Relaxed structures from a DFT study of OH adsorbed on W(110)

They can include metastable forms and reference structures, such as a clean host or a free molecule. Learned potentials proposed many of the starting structures, and made any amorphous part.

A slab (HOW64), relaxed in rev-vdW-DF2 with the first 32 atoms held:
66
Lattice="10.9878 0 0 -3.6626 10.3594 0 0 0 22.5" pbc="T T F"
W 0 0 6
W 2.747 0 6
W 5.494 0 6
W 8.241 0 6
W -0.916 2.59 6
W 1.831 2.59 6
W 4.578 2.59 6
W 7.325 2.59 6
W -1.831 5.18 6
W 0.916 5.18 6
W 3.663 5.18 6
W 6.41 5.18 6
W -2.747 7.769 6
W 0 7.769 6
W 2.747 7.769 6
W 5.494 7.769 6
W 0.916 1.295 8.243
W 3.663 1.295 8.243
W 6.41 1.295 8.243
W 9.156 1.295 8.243
W 0 3.885 8.243
W 2.747 3.885 8.243
W 5.494 3.885 8.243
W 8.241 3.885 8.243
W -0.916 6.475 8.243
W 1.831 6.475 8.243
W 4.578 6.475 8.243
W 7.325 6.475 8.243
W -1.831 9.064 8.243
W 0.916 9.064 8.243
W 3.663 9.064 8.243
W 6.41 9.064 8.243
W 2.747 0 10.492
W 5.494 0 10.491
W 10.985 0.001 10.489
W 1.829 2.589 10.486
W 4.578 2.59 10.49
W 7.331 2.581 10.488
W 10.062 2.594 10.491
W 0.917 5.176 10.477
W 3.663 5.182 10.477
W 6.42 5.177 10.503
W 9.147 5.181 10.503
W 0.002 7.771 10.487
W 2.749 7.77 10.485
W 5.504 7.766 10.488
W 8.235 7.775 10.491
W 4.582 10.357 10.487
W 6.411 1.283 12.649
W 2.733 3.886 12.649
W 5.446 3.854 12.628
W -0.858 6.513 12.621
W 4.577 6.46 12.646
W 0.91 1.299 12.653
W 3.66 1.284 12.661
W 9.149 1.309 12.657
W 0.004 3.902 12.654
W 8.269 3.872 12.724
W 1.845 6.472 12.65
W 7.294 6.476 12.724
W 6.419 9.047 12.656
W -1.832 9.076 12.656
W 0.918 9.073 12.66
W 3.67 9.061 12.652
O 7.757 5.174 14.348
H 8.517 5.38 14.929

A slab (HOW64), relaxed in rev-vdW-DF2 with the first 32 atoms held:
66
Lattice="10.9878 0 0 -3.6626 10.3594 0 0 0 22.5" pbc="T T F"
W 0 0 6
W 2.747 0 6
W 5.494 0 6
W 8.241 0 6
W -0.916 2.59 6
W 1.831 2.59 6
W 4.578 2.59 6
W 7.325 2.59 6
W -1.831 5.18 6
W 0.916 5.18 6
W 3.663 5.18 6
W 6.41 5.18 6
W -2.747 7.769 6
W 0 7.769 6
W 2.747 7.769 6
W 5.494 7.769 6
W 0.916 1.295 8.243
W 3.663 1.295 8.243
W 6.41 1.295 8.243
W 9.156 1.295 8.243
W 0 3.885 8.243
W 2.747 3.885 8.243
W 5.494 3.885 8.243
W 8.241 3.885 8.243
W -0.916 6.475 8.243
W 1.831 6.475 8.243
W 4.578 6.475 8.243
W 7.325 6.475 8.243
W -1.831 9.064 8.243
W 0.916 9.064 8.243
W 3.663 9.064 8.243
W 6.41 9.064 8.243
W -0.004 0.01 10.482
W 2.744 0.001 10.489
W 5.493 0.001 10.485
W 8.244 0.002 10.49
W -0.917 2.591 10.488
W 1.831 2.59 10.491
W 4.577 2.592 10.489
W 7.326 2.593 10.485
W -1.83 5.179 10.48
W 0.914 5.181 10.488
W 3.652 5.18 10.482
W 6.405 5.185 10.498
W -0.002 7.767 10.485
W 2.747 7.766 10.49
W 5.493 7.77 10.508
W 8.234 7.772 10.498
W 5.488 3.876 12.648
W -1.825 9.073 12.648
W 0.906 1.292 12.654
W 3.651 1.303 12.658
W 6.405 1.306 12.659
W 9.153 1.275 12.658
W -0.005 3.888 12.651
W 2.746 3.895 12.654
W 8.228 3.891 12.655
W 7.388 6.43 12.671
W -0.926 6.484 12.655
W 1.849 6.484 12.658
W 4.541 6.486 12.697
W 0.904 9.065 12.659
W 3.595 9.112 12.654
W 6.386 9.096 12.697
O 6.086 7.351 14.088
H 6.157 7.301 15.06

A slab (HOW64), relaxed in rev-vdW-DF2 with the first 32 atoms held:
66
Lattice="10.9878 0 0 -3.6626 10.3594 0 0 0 22.5" pbc="T T F"
W 0 0 6
W 2.747 0 6
W 5.494 0 6
W 8.241 0 6
W -0.916 2.59 6
W 1.831 2.59 6
W 4.578 2.59 6
W 7.325 2.59 6
W -1.831 5.18 6
W 0.916 5.18 6
W 3.663 5.18 6
W 6.41 5.18 6
W -2.747 7.769 6
W 0 7.769 6
W 2.747 7.769 6
W 5.494 7.769 6
W 0.916 1.295 8.243
W 3.663 1.295 8.243
W 6.41 1.295 8.243
W 9.156 1.295 8.243
W 0 3.885 8.243
W 2.747 3.885 8.243
W 5.494 3.885 8.243
W 8.241 3.885 8.243
W -0.916 6.475 8.243
W 1.831 6.475 8.243
W 4.578 6.475 8.243
W 7.325 6.475 8.243
W -1.831 9.064 8.243
W 0.916 9.064 8.243
W 3.663 9.064 8.243
W 6.41 9.064 8.243
W 2.744 0.001 10.487
W 8.215 0.017 10.501
W 10.985 0.001 10.484
W -0.913 2.59 10.487
W 1.834 2.59 10.484
W 4.603 2.571 10.501
W 7.324 2.589 10.486
W -1.831 5.181 10.488
W 0.917 5.18 10.491
W 3.664 5.177 10.484
W 6.408 5.183 10.487
W -2.747 7.771 10.491
W -0.001 7.769 10.489
W 2.749 7.767 10.487
W 5.493 7.772 10.484
W 1.831 10.358 10.48
W 3.652 1.284 12.636
W 9.168 1.314 12.636
W 5.506 3.903 12.637
W 8.254 3.904 12.64
W 0.903 9.047 12.633
W 3.653 9.052 12.636
W 0.916 1.295 12.651
W 0.008 3.885 12.657
W 2.753 3.883 12.652
W -0.917 6.473 12.661
W 1.834 6.467 12.655
W 4.578 6.475 12.651
W 7.323 6.482 12.658
W -1.839 9.063 12.656
W 6.405 9.07 12.652
W 6.414 1.302 12.912
O 6.376 1.252 14.828
H 6.842 1.912 15.372
